Relaxed structures: Fd-3m LiGa(110) on P-62m Pd2Si(11-21)

4 cells of LiGa(110) on 2 of Pd2Si(11-21), with [1-1-2] along [1-213]; the film is strained by +2.3% and −2.3% in the plane and +0.2% along its normal. The learned potential PET-MAD placed the film on the substrate, for up to three pairs of terminations. DFT then relaxed up to 6 Å on each side of the interface, with the rest of the substrate held and the rest of the film rigid, and the same atoms of each slab alone.

The interface (48 Ga, 48 Li, 60 Pd and 30 Si atoms), relaxed in r2SCAN+rVV10:
186
Lattice="7.3482 0 0 2.3706 14.504 0 0 0 38.4" pbc="T T F"
Pd 3.293 4.772 7.438
Pd 4.479 12.024 7.438
Si 1.781 6.554 7.457
Si 2.966 13.806 7.457
Pd 0.491 1.673 7.877
Pd 5.068 2.697 7.935
Pd 6.81 7.051 7.876
Pd 1.676 8.925 7.877
Pd 6.253 9.949 7.935
Pd 7.995 14.303 7.876
Pd 2.8 0.049 8.44
Si 2.594 2.686 8.37
Pd 8.032 4.501 8.44
Si 5.468 5.139 8.374
Pd 3.986 7.301 8.44
Si 3.779 9.938 8.37
Pd 9.217 11.753 8.44
Si 6.653 12.391 8.374
Si 6.159 1.412 9.632
Si 7.345 8.664 9.632
Pd 1.56 6.815 9.854
Pd 2.745 14.067 9.854
Pd 3.362 4.684 10.222
Pd 4.548 11.936 10.222
Pd 3.813 1.872 10.299
Pd 6.072 3.798 10.301
Pd 4.999 9.124 10.299
Pd 7.258 11.05 10.301
Pd 1.058 2.214 10.617
Pd 6.182 6.566 10.615
Pd 2.243 9.466 10.617
Pd 7.368 13.818 10.615
Si 0.815 4.803 10.922
Si 3.668 7.224 10.922
Si 2 12.054 10.922
Si 4.853 14.476 10.922
Pd 6.097 1.472 12.108
Si 4.502 3.35 12.079
Pd 7.282 8.724 12.108
Si 5.687 10.602 12.079
Pd 2.167 3.806 12.632
Pd 4.428 5.727 12.632
Pd 1.725 6.617 12.58
Pd 3.353 11.058 12.632
Pd 5.613 12.979 12.632
Pd 2.911 13.868 12.58
Pd 4.591 8.516 13.029
Pd 3.428 1.273 13.062
Pd 6.706 4.064 13.118
Pd 7.929 11.344 13.056
Si 0.855 1.859 13.153
Si 6.541 6.731 13.191
Si 2.02 9.149 13.198
Si 7.724 13.978 13.2
Si 2.77 5.341 14.389
Pd 5.569 10.73 14.508
Si 3.998 12.575 14.451
Pd 4.312 3.476 14.613
Pd 6.188 1.359 14.926
Pd 1.565 0.449 14.983
Pd 7.813 5.859 15.024
Pd 2.764 7.719 14.987
Pd 7.443 8.68 14.972
Pd 9.018 13.054 15.018
Pd 1.427 3.262 15.247
Pd 5.081 6.133 15.294
Pd 2.765 10.519 15.329
Pd 6.274 13.375 15.319
Si 3.742 1.377 15.634
Si 4.952 8.627 15.565
Si 6.403 3.914 15.707
Si 7.675 11.125 15.711
Si 7.341 0.056 16.811
Pd 2.808 5.414 16.807
Si 1.239 7.306 16.878
Pd 4.079 12.698 16.919
Pd 5.671 10.364 17.264
Pd 4.994 0.352 17.467
Pd 7.022 2.339 17.451
Pd 4.333 3.185 17.512
Pd 6.279 7.649 17.465
Pd 8.394 9.611 17.515
Pd 2.188 1.058 17.621
Si 1.85 3.381 17.602
Pd 7.519 5.145 17.738
Si 4.987 5.649 17.733
Pd 3.502 8.162 17.682
Si 3.248 10.583 17.751
Pd 8.81 12.428 17.801
Si 6.384 12.641 17.757
Li 2.538 6.331 19.3
Li 0.335 0.02 19.368
Ga 5.276 1.847 19.627
Li 7.48 10.943 19.637
Li 5.057 9.793 19.656
Li 5.053 7.165 19.849
Ga 7.489 8.193 19.764
Li 7.74 2.908 19.862
Li 2.947 3.612 19.898
Ga 5.348 4.467 19.907
Ga 2.561 9.089 19.913
Ga 5.071 12.786 19.929
Li 7.581 13.655 19.89
Ga 2.87 0.882 20.029
Ga 2.669 11.833 19.995
Ga 7.58 5.597 20.208
Ga 6.511 0.974 21.935
Li 1.504 7.305 21.887
Li 4.095 2.713 21.989
Ga 3.941 5.495 22.013
Ga 6.342 9.176 22.013
Li 8.788 10.099 22.018
Li 3.971 10.921 21.998
Li 3.86 13.74 21.96
Ga 1.572 1.919 22.099
Li 6.493 3.719 22.104
Ga 1.589 4.571 22.119
Ga 3.95 8.211 22.085
Ga 6.402 11.839 22.085
Ga 8.797 12.772 22.12
Li 6.433 14.499 22.144
Li 6.309 6.536 22.208
Li 0.327 0.074 24.209
Ga 5.238 1.86 24.215
Li 2.799 3.67 24.241
Ga 5.21 4.62 24.228
Li 2.717 6.414 24.201
Ga 7.619 8.218 24.21
Ga 2.701 9.12 24.224
Li 5.157 10.058 24.245
Ga 2.719 11.856 24.249
Ga 5.139 12.759 24.219
Ga 2.787 0.982 24.258
Li 7.682 2.802 24.277
Ga 7.648 5.492 24.268
Li 5.15 7.338 24.32
Li 7.623 10.923 24.264
Li 7.598 13.645 24.315
Li 3.994 0.071 26.462
Ga 6.442 0.981 26.451
Ga 1.547 1.862 26.451
Li 3.994 2.776 26.461
Li 6.424 3.697 26.462
Ga 1.523 4.607 26.451
Ga 3.976 5.488 26.451
Li 6.424 6.402 26.461
Li 1.506 7.323 26.462
Ga 3.953 8.233 26.451
Ga 6.406 9.114 26.451
Li 8.853 10.028 26.461
Li 3.935 10.949 26.462
Ga 6.383 11.859 26.451
Ga 8.836 12.74 26.451
Li 3.935 13.654 26.461
Li 0.35 0.047 28.622
Li 7.64 2.798 28.624
Li 2.78 3.673 28.622
Li 2.721 6.424 28.624
Li 5.21 7.299 28.622
Li 5.151 10.05 28.624
Li 7.639 10.925 28.622
Li 7.581 13.676 28.624
Ga 2.784 0.959 28.677
Ga 5.199 1.882 28.675
Ga 5.214 4.585 28.677
Ga 7.628 5.508 28.675
Ga 7.644 8.211 28.677
Ga 2.71 9.134 28.675
Ga 2.725 11.838 28.677
Ga 5.139 12.76 28.675
Ga 6.504 0.927 30.801
Ga 1.484 1.925 30.809
Ga 1.586 4.553 30.801
Ga 3.914 5.551 30.809
Ga 4.015 8.179 30.801
Ga 6.343 9.177 30.809
Ga 6.445 11.805 30.801
Ga 8.773 12.803 30.809
Li 3.902 2.854 31.059
Li 6.519 3.623 31.056
Li 6.332 6.48 31.059
Li 1.601 7.249 31.056
Li 8.762 10.106 31.059
Li 4.03 10.875 31.056
Li 3.843 13.732 31.059
Li 6.46 14.501 31.056

The strained slab of Fd-3m LiGa(110) alone (48 Ga and 48 Li atoms), relaxed in r2SCAN+rVV10:
96
Lattice="7.3482 0 0 2.3706 14.504 0 0 0 25.6" pbc="T T F"
Li 7.578 2.89 6.974
Li 2.868 3.62 6.972
Li 2.659 6.516 6.974
Li 5.298 7.246 6.972
Li 5.089 10.142 6.974
Li 7.728 10.872 6.972
Li 7.519 13.768 6.974
Li 2.809 14.498 6.972
Ga 2.832 0.943 7.34
Ga 5.185 1.94 7.338
Ga 5.262 4.569 7.34
Ga 7.615 5.566 7.338
Ga 7.691 8.195 7.34
Ga 2.696 9.192 7.338
Ga 2.773 11.821 7.34
Ga 5.126 12.818 7.338
Ga 6.481 0.968 9.438
Ga 1.533 1.913 9.439
Ga 1.563 4.595 9.438
Ga 3.963 5.539 9.439
Ga 3.993 8.22 9.438
Ga 6.393 9.165 9.439
Ga 6.422 11.846 9.438
Ga 8.822 12.791 9.439
Li 4.048 0.038 9.494
Li 3.967 2.843 9.492
Li 6.478 3.664 9.494
Li 6.397 6.469 9.492
Li 1.559 7.29 9.494
Li 8.826 10.095 9.492
Li 3.989 10.916 9.494
Li 3.908 13.721 9.492
Li 0.336 0.076 11.69
Ga 2.786 0.994 11.675
Ga 5.229 1.886 11.675
Li 7.678 2.805 11.692
Li 2.766 3.702 11.69
Ga 5.215 4.62 11.675
Ga 7.658 5.512 11.675
Li 2.76 6.431 11.692
Li 5.196 7.328 11.69
Ga 7.645 8.246 11.675
Ga 2.74 9.138 11.675
Li 5.189 10.057 11.692
Li 7.625 10.954 11.69
Ga 2.727 11.872 11.675
Ga 5.17 12.764 11.675
Li 7.619 13.683 11.692
Li 4.007 0.089 13.903
Ga 6.455 0.999 13.891
Ga 1.56 1.88 13.892
Li 4.007 2.794 13.901
Li 6.437 3.715 13.903
Ga 1.536 4.625 13.891
Ga 3.989 5.506 13.892
Li 6.437 6.42 13.901
Li 1.519 7.341 13.903
Ga 3.966 8.251 13.891
Ga 6.419 9.132 13.892
Li 8.866 10.046 13.901
Li 3.948 10.966 13.903
Ga 6.396 11.877 13.891
Ga 8.849 12.758 13.892
Li 3.948 13.672 13.901
Li 0.363 0.064 16.062
Ga 2.797 0.977 16.117
Ga 5.212 1.9 16.116
Li 7.653 2.816 16.064
Li 2.793 3.69 16.062
Ga 5.227 4.603 16.117
Ga 7.641 5.526 16.116
Li 2.734 6.442 16.064
Li 5.223 7.316 16.062
Ga 7.657 8.229 16.117
Ga 2.723 9.152 16.116
Li 5.164 10.068 16.064
Li 7.652 10.942 16.062
Ga 2.738 11.855 16.117
Ga 5.152 12.778 16.116
Li 7.594 13.694 16.064
Ga 6.517 0.945 18.241
Ga 1.497 1.943 18.25
Ga 1.599 4.571 18.241
Ga 3.927 5.569 18.25
Ga 4.028 8.197 18.241
Ga 6.356 9.195 18.25
Ga 6.458 11.823 18.241
Ga 8.786 12.821 18.25
Li 4.102 0.015 18.497
Li 3.915 2.872 18.499
Li 6.532 3.641 18.497
Li 6.345 6.497 18.499
Li 1.613 7.267 18.497
Li 8.775 10.123 18.499
Li 4.043 10.893 18.497
Li 3.856 13.749 18.499
